Relaxed structures: P4mm PbTiO3(100) on R-3m Al4C3(0001)

3 cells of PbTiO3(100) on 5 of Al4C3(0001), with [011] along [10-10]; the film is strained by +3.3% and −3.7% in the plane and +0.1% along its normal. The learned potential PET-MAD placed the film on the substrate, for up to three pairs of terminations. DFT then relaxed up to 6 Å on each side of the interface, with the rest of the substrate held and the rest of the film rigid, and the same atoms of each slab alone.

The interface (60 Al, 45 C, 45 O, 15 Pb and 15 Ti atoms), relaxed in r2SCAN+rVV10:
180
Lattice="0 5.7685 0 -8.3261 -2.8842 0 0 0 56" pbc="T T F"
Al -4.997 -0.966 6.736
Al -6.662 1.918 6.736
Al -3.332 1.918 6.736
Al -0.002 1.918 6.736
Al -1.667 4.802 6.736
C -6.663 -0.005 6.972
C -3.332 -0.005 6.972
C -4.997 2.879 6.972
C -1.667 2.879 6.972
C -0.002 5.763 6.972
Al -6.659 -0.004 8.914
Al -3.329 -0.004 8.914
Al -8.324 2.881 8.914
Al -4.994 2.881 8.914
Al -1.663 2.881 8.914
C -4.996 -0.965 9.921
C -6.661 1.92 9.921
C -3.33 1.919 9.921
C 0 1.919 9.921
C -1.665 4.804 9.921
Al -6.66 -1.928 10.902
Al -8.325 0.957 10.902
Al -4.994 0.957 10.902
Al -1.664 0.957 10.902
Al -3.329 3.841 10.902
C -6.661 -1.923 12.812
C -4.996 0.961 12.812
C -1.665 0.961 12.812
C -3.33 3.846 12.812
C 0 3.846 12.812
Al -4.996 -0.961 13.149
Al -6.661 1.923 13.149
Al -3.33 1.923 13.149
Al 0 1.923 13.149
Al -1.665 4.807 13.149
Al -6.661 -1.923 14.967
Al -4.996 0.961 14.967
Al -1.665 0.961 14.967
Al -3.33 3.846 14.967
Al 0 3.846 14.967
C -4.996 -0.961 15.304
C -6.661 1.923 15.304
C -3.33 1.923 15.304
C 0 1.923 15.304
C -1.665 4.807 15.304
Al -4.996 -0.961 17.217
Al -6.661 1.923 17.217
Al -3.33 1.923 17.217
Al 0 1.923 17.217
Al -1.665 4.807 17.217
C -6.661 -1.923 18.208
C -4.996 0.961 18.208
C -1.665 0.961 18.208
C -3.33 3.846 18.208
C 0 3.846 18.208
Al -6.661 0 19.199
Al -3.33 0 19.199
Al 0 0 19.199
Al -4.996 2.884 19.199
Al -1.665 2.884 19.199
C -6.661 0 21.111
C -3.33 0 21.111
C 0 0 21.111
C -4.996 2.884 21.111
C -1.665 2.884 21.111
Al -6.661 -1.923 21.448
Al -4.996 0.961 21.448
Al -1.665 0.961 21.448
Al -3.33 3.846 21.448
Al 0 3.846 21.448
Al -6.661 0 23.267
Al -3.33 0 23.267
Al 0 0 23.267
Al -4.996 2.884 23.267
Al -1.665 2.884 23.267
C -6.661 -1.923 23.604
C -4.996 0.961 23.604
C -1.665 0.961 23.604
C -3.33 3.846 23.604
C 0 3.846 23.604
Al -6.64 -1.954 25.525
Al -5.003 0.944 25.544
Al -8.275 0.996 25.501
Al -1.697 0.997 25.497
Al -3.366 3.822 25.523
C -1.689 2.868 26.443
C -6.632 0.025 26.526
C -3.37 0.013 26.513
C -8.303 2.876 26.459
C -4.997 2.883 26.624
Al -8.313 -0.944 27.393
Al -1.686 4.8 27.365
Al -5.019 -0.976 27.595
Al -6.71 1.948 27.624
Al -3.27 1.904 27.571
C -8.279 -0.922 29.24
C -1.708 4.807 29.206
C -5.037 -1.004 29.611
C -3.192 1.874 29.558
C -6.752 1.98 29.641
Al -0.234 0.152 29.723
Al -1.445 3.019 29.749
Al -3.271 -0.122 29.833
Al -6.747 -0.003 29.856
Al -4.935 2.793 29.932
O -0.605 0.091 31.584
O -1.333 2.953 31.628
O -3.469 0.024 31.713
Ti -2.802 1.881 31.7
O -6.592 0.183 31.76
O -4.195 3.032 31.776
Ti -5.115 -0.996 31.89
Ti -7.451 2.013 31.889
O -6.456 3.405 32.344
Pb -8.216 -0.901 33.459
O -2.398 1.579 33.708
Pb -2.348 4.913 33.717
O -4.847 -0.921 33.811
O -7.828 1.574 33.757
Pb -5.168 1.906 34.08
Ti -5.204 -1.012 35.711
O -0.877 0.267 35.671
O -6.387 0.352 35.747
Ti -8.014 1.794 35.697
Ti -2.403 1.825 35.716
O -3.654 3.145 35.675
O -0.868 3.149 35.735
O -6.39 3.2 35.661
O -3.601 0.294 35.818
O -4.973 -1.159 37.658
Pb -8.094 -0.97 37.66
O -7.748 1.726 37.658
O -2.197 1.725 37.658
Pb -5.319 1.914 37.66
Pb -2.544 4.798 37.66
Ti -5.221 -1.049 39.605
O -6.388 0.31 39.609
O -3.59 0.269 39.611
O -0.837 0.31 39.609
Ti -7.996 1.835 39.605
Ti -2.446 1.835 39.605
O -6.365 3.153 39.611
O -3.613 3.194 39.609
O -0.815 3.153 39.611
O -4.973 -1.159 41.556
Pb -8.094 -0.97 41.558
O -7.748 1.726 41.556
O -2.197 1.725 41.556
Pb -5.319 1.914 41.558
Pb -2.544 4.798 41.558
Ti -5.221 -1.049 43.503
O -6.388 0.31 43.507
O -3.59 0.269 43.509
O -0.837 0.31 43.507
Ti -7.996 1.835 43.503
Ti -2.446 1.835 43.503
O -6.365 3.153 43.509
O -3.613 3.194 43.507
O -0.815 3.153 43.509
O -5.011 -1.222 45.443
Pb -8 -0.805 45.416
Pb -2.449 -0.805 45.416
O -7.787 1.663 45.443
O -2.236 1.663 45.443
Pb -5.224 2.079 45.416
O -6.497 0.233 47.44
O -3.624 0.224 47.421
O -0.946 0.233 47.44
O -6.4 3.108 47.421
O -3.722 3.118 47.44
O -0.849 3.108 47.421
Ti -5.105 -0.935 47.452
Ti -7.88 1.949 47.452
Ti -2.329 1.949 47.452
O -5.052 -1.232 49.298
Pb -7.893 -0.598 49.26
Pb -2.342 -0.598 49.26
O -7.828 1.652 49.298
O -2.277 1.652 49.298
Pb -5.118 2.286 49.26

The strained slab of P4mm PbTiO3(100) alone (45 O, 15 Pb and 15 Ti atoms), relaxed in r2SCAN+rVV10:
75
Lattice="0 5.7685 0 -8.3261 -2.8842 0 0 0 30.72" pbc="T T F"
O -6.487 0.227 6.598
O -3.691 0.233 6.612
O -3.706 3.149 6.643
O -0.895 0.179 6.673
O -6.468 3.13 6.672
O -0.954 3.068 6.673
Ti -5.111 -0.946 6.778
Ti -7.816 1.904 6.779
Ti -2.409 1.917 6.774
Pb -2.346 4.836 8.344
Pb -7.976 -0.951 8.356
O -5.062 -1.15 8.583
O -7.798 1.666 8.59
O -2.316 1.672 8.583
Pb -5.189 2.011 8.621
O -0.881 0.27 10.54
O -3.657 3.145 10.531
O -6.388 3.154 10.544
Ti -5.211 -1.015 10.584
O -6.422 0.293 10.564
O -3.646 0.282 10.588
Ti -8.02 1.819 10.58
Ti -2.439 1.831 10.577
O -0.862 3.157 10.57
O -4.988 -1.166 12.49
Pb -8.11 -0.977 12.492
O -7.764 1.718 12.49
O -2.213 1.718 12.49
Pb -5.335 1.907 12.492
Pb -2.559 4.791 12.492
Ti -5.237 -1.056 14.437
O -6.404 0.303 14.441
O -3.606 0.262 14.443
O -0.853 0.303 14.441
Ti -8.012 1.828 14.437
Ti -2.461 1.828 14.437
O -6.381 3.146 14.443
O -0.83 3.146 14.443
O -3.628 3.187 14.441
O -4.988 -1.166 16.388
Pb -8.11 -0.977 16.39
O -7.764 1.718 16.388
O -2.213 1.718 16.388
Pb -5.335 1.907 16.39
Pb -2.559 4.791 16.39
Ti -5.237 -1.056 18.335
O -6.404 0.303 18.339
O -3.606 0.262 18.341
O -0.853 0.303 18.339
Ti -8.012 1.828 18.335
Ti -2.461 1.828 18.335
O -6.381 3.146 18.341
O -0.83 3.146 18.341
O -3.628 3.187 18.339
Pb -8.015 -0.812 20.248
Pb -2.465 -0.812 20.248
Pb -5.24 2.072 20.248
O -5.027 -1.229 20.276
O -7.803 1.655 20.276
O -2.252 1.655 20.276
Ti -5.12 -0.942 22.284
O -6.513 0.226 22.272
O -3.64 0.216 22.253
O -0.962 0.226 22.272
Ti -7.896 1.942 22.284
Ti -2.345 1.942 22.284
O -6.415 3.1 22.253
O -3.738 3.11 22.272
O -0.865 3.1 22.253
O -5.068 -1.24 24.13
Pb -7.909 -0.605 24.092
Pb -2.358 -0.605 24.092
O -7.843 1.645 24.13
O -2.293 1.645 24.13
Pb -5.133 2.279 24.092

The interface (60 Al, 45 C, 45 O, 15 Pb and 15 Ti atoms), relaxed in r2SCAN+rVV10:
180
Lattice="0 5.7685 0 -8.3261 -2.8842 0 0 0 56" pbc="T T F"
Al -4.997 -0.966 6.581
Al -6.662 1.918 6.581
Al -3.332 1.918 6.581
Al -0.002 1.918 6.581
Al -1.667 4.802 6.581
C -6.663 -0.005 6.818
C -3.332 -0.005 6.818
C -4.997 2.879 6.818
C -1.667 2.879 6.818
C -0.002 5.763 6.818
Al -6.659 -0.004 8.759
Al -3.329 -0.004 8.759
Al -8.324 2.881 8.759
Al -4.994 2.881 8.759
Al -1.663 2.881 8.759
C -4.996 -0.965 9.766
C -6.661 1.92 9.766
C -3.33 1.919 9.766
C 0 1.919 9.766
C -1.665 4.804 9.766
Al -6.66 -1.928 10.747
Al -8.325 0.957 10.747
Al -4.994 0.957 10.747
Al -1.664 0.957 10.747
Al -3.329 3.841 10.747
C -6.661 -1.923 12.657
C -4.996 0.961 12.657
C -1.665 0.961 12.657
C -3.33 3.846 12.657
C 0 3.846 12.657
Al -4.996 -0.961 12.994
Al -6.661 1.923 12.994
Al -3.33 1.923 12.994
Al 0 1.923 12.994
Al -1.665 4.807 12.994
Al -6.661 -1.923 14.812
Al -4.996 0.961 14.812
Al -1.665 0.961 14.812
Al -3.33 3.846 14.812
Al 0 3.846 14.812
C -4.996 -0.961 15.15
C -6.661 1.923 15.15
C -3.33 1.923 15.15
C 0 1.923 15.15
C -1.665 4.807 15.15
Al -4.996 -0.961 17.062
Al -6.661 1.923 17.062
Al -3.33 1.923 17.062
Al 0 1.923 17.062
Al -1.665 4.807 17.062
C -6.661 -1.923 18.053
C -4.996 0.961 18.053
C -1.665 0.961 18.053
C -3.33 3.846 18.053
C 0 3.846 18.053
Al -6.661 0 19.044
Al -3.33 0 19.044
Al 0 0 19.044
Al -4.996 2.884 19.044
Al -1.665 2.884 19.044
C -6.661 0 20.956
C -3.33 0 20.956
C 0 0 20.956
C -4.996 2.884 20.956
C -1.665 2.884 20.956
Al -6.661 -1.923 21.293
Al -4.996 0.961 21.293
Al -1.665 0.961 21.293
Al -3.33 3.846 21.293
Al 0 3.846 21.293
Al -6.661 0 23.112
Al -3.33 0 23.112
Al 0 0 23.112
Al -4.996 2.884 23.112
Al -1.665 2.884 23.112
C -6.661 -1.923 23.449
C -4.996 0.961 23.449
C -1.665 0.961 23.449
C -3.33 3.846 23.449
C 0 3.846 23.449
Al -6.702 -1.907 25.362
Al -1.653 0.915 25.367
Al -4.996 1.013 25.353
Al -0.013 3.8 25.367
Al -3.289 3.861 25.362
C -6.689 0.004 26.343
C -3.303 0.004 26.343
C -4.996 2.886 26.328
C -0.019 -0.003 26.378
C -1.647 2.882 26.377
Al -4.996 -0.941 27.217
Al -6.722 1.933 27.319
Al -3.269 1.933 27.32
Al -0.079 1.88 27.463
Al -1.589 4.765 27.465
C -4.998 -0.971 29.106
C -6.65 1.92 29.241
C -3.34 1.921 29.241
Al -4.995 2.906 29.235
Al -6.617 0.002 29.363
Al -3.38 0.003 29.366
C -0.016 1.934 29.426
C -1.653 4.82 29.43
Al -8.224 2.872 29.914
Al -1.764 2.871 29.914
O -7.999 2.922 31.844
O -1.971 2.915 31.85
Pb -7.813 -0.426 32.048
Pb -2.172 -0.418 32.045
Pb -5.001 2.279 32.034
O -4.965 0.037 32.061
Ti -5.006 -0.354 33.846
O -3.575 1.45 33.848
O -6.372 -1.562 33.858
O -6.358 1.445 33.865
O -0.774 1.431 33.93
Ti -7.797 2.636 33.87
Ti -2.212 2.643 33.865
O -3.546 4.237 33.906
O -0.822 4.301 33.909
O -4.91 0.004 35.829
Pb -5.13 2.481 35.828
O -7.705 2.86 35.824
O -2.127 2.859 35.827
Pb -7.909 -0.374 35.862
Pb -2.367 -0.372 35.858
O -6.288 -1.539 37.771
Ti -5.121 -0.18 37.766
O -3.513 1.345 37.771
O -6.265 1.386 37.773
O -0.714 1.386 37.773
Ti -7.896 2.704 37.766
Ti -2.345 2.704 37.766
O -0.737 4.229 37.771
O -3.49 4.271 37.773
Pb -7.994 -0.259 39.72
Pb -2.443 -0.259 39.72
O -4.872 -0.07 39.718
Pb -5.219 2.625 39.72
O -7.648 2.814 39.718
O -2.097 2.814 39.718
O -6.288 -1.539 41.669
Ti -5.121 -0.18 41.664
O -3.513 1.345 41.669
O -6.265 1.386 41.671
O -0.714 1.386 41.671
Ti -7.896 2.704 41.664
Ti -2.345 2.704 41.664
O -0.737 4.229 41.669
O -3.49 4.271 41.671
Pb -7.994 -0.259 43.618
Pb -2.443 -0.259 43.618
O -4.872 -0.07 43.616
Pb -5.219 2.625 43.618
O -7.648 2.814 43.616
O -2.097 2.814 43.616
Ti -5.143 -0.147 45.523
O -6.28 1.353 45.538
O -0.729 1.353 45.538
Ti -7.919 2.737 45.523
Ti -2.368 2.737 45.523
O -3.504 4.237 45.538
O -6.298 -1.529 45.559
O -3.522 1.355 45.559
O -0.747 4.239 45.559
O -4.895 -0.094 47.51
O -7.67 2.79 47.51
O -2.119 2.79 47.51
Pb -7.934 -0.173 47.663
Pb -2.384 -0.173 47.663
Pb -5.159 2.711 47.663
Ti -5.12 -0.132 49.314
Ti -7.895 2.752 49.314
Ti -2.345 2.752 49.314
O -6.281 1.32 49.44
O -0.73 1.32 49.44
O -3.505 4.204 49.44
O -6.284 -1.53 49.451
O -3.509 1.355 49.451
O -0.733 4.239 49.451

The strained slab of P4mm PbTiO3(100) alone (45 O, 15 Pb and 15 Ti atoms), relaxed in r2SCAN+rVV10:
75
Lattice="0 5.7685 0 -8.3261 -2.8842 0 0 0 30.72" pbc="T T F"
O -4.971 -0.004 6.623
O -7.749 2.88 6.621
O -2.195 2.879 6.621
Pb -7.791 -0.637 6.659
Pb -2.238 -0.638 6.659
Pb -5.01 2.247 6.66
O -6.402 -1.473 8.479
Ti -5.013 -0.3 8.467
O -6.308 1.423 8.502
O -3.627 1.411 8.481
O -0.758 1.423 8.504
Ti -7.788 2.585 8.465
Ti -2.237 2.584 8.467
O -3.533 4.308 8.502
O -0.851 4.295 8.48
Pb -7.918 -0.428 10.508
Pb -2.367 -0.428 10.507
O -4.916 -0.015 10.479
Pb -5.143 2.457 10.508
O -7.69 2.869 10.479
O -2.14 2.869 10.479
O -6.294 -1.546 12.418
Ti -5.127 -0.188 12.414
O -3.519 1.338 12.418
O -6.272 1.379 12.421
O -0.721 1.379 12.421
Ti -7.903 2.697 12.414
Ti -2.352 2.697 12.414
O -0.744 4.222 12.418
O -3.496 4.263 12.421
Pb -8.001 -0.267 14.367
Pb -2.45 -0.267 14.367
O -4.879 -0.078 14.366
Pb -5.225 2.618 14.367
O -7.654 2.806 14.366
O -2.103 2.806 14.366
O -6.294 -1.546 16.317
Ti -5.127 -0.188 16.312
O -3.519 1.338 16.317
O -6.272 1.379 16.319
O -0.721 1.379 16.319
Ti -7.903 2.697 16.312
Ti -2.352 2.697 16.312
O -0.744 4.222 16.317
O -3.496 4.263 16.319
Pb -8.001 -0.267 18.265
Pb -2.45 -0.267 18.265
O -4.879 -0.078 18.264
Pb -5.225 2.618 18.265
O -7.654 2.806 18.264
O -2.103 2.806 18.264
O -6.304 -1.536 20.206
Ti -5.15 -0.154 20.171
O -6.286 1.346 20.186
O -3.529 1.348 20.206
O -0.736 1.346 20.186
Ti -7.925 2.73 20.171
Ti -2.375 2.73 20.171
O -3.511 4.23 20.186
O -0.753 4.232 20.206
O -4.901 -0.102 22.158
O -7.676 2.783 22.158
O -2.126 2.783 22.158
Pb -7.941 -0.181 22.311
Pb -2.39 -0.18 22.311
Pb -5.165 2.704 22.311
Ti -5.126 -0.14 23.962
Ti -7.902 2.745 23.962
Ti -2.351 2.745 23.962
O -6.291 -1.537 24.099
O -6.287 1.312 24.087
O -3.515 1.347 24.099
O -0.737 1.312 24.087
O -3.512 4.197 24.087
O -0.74 4.232 24.099
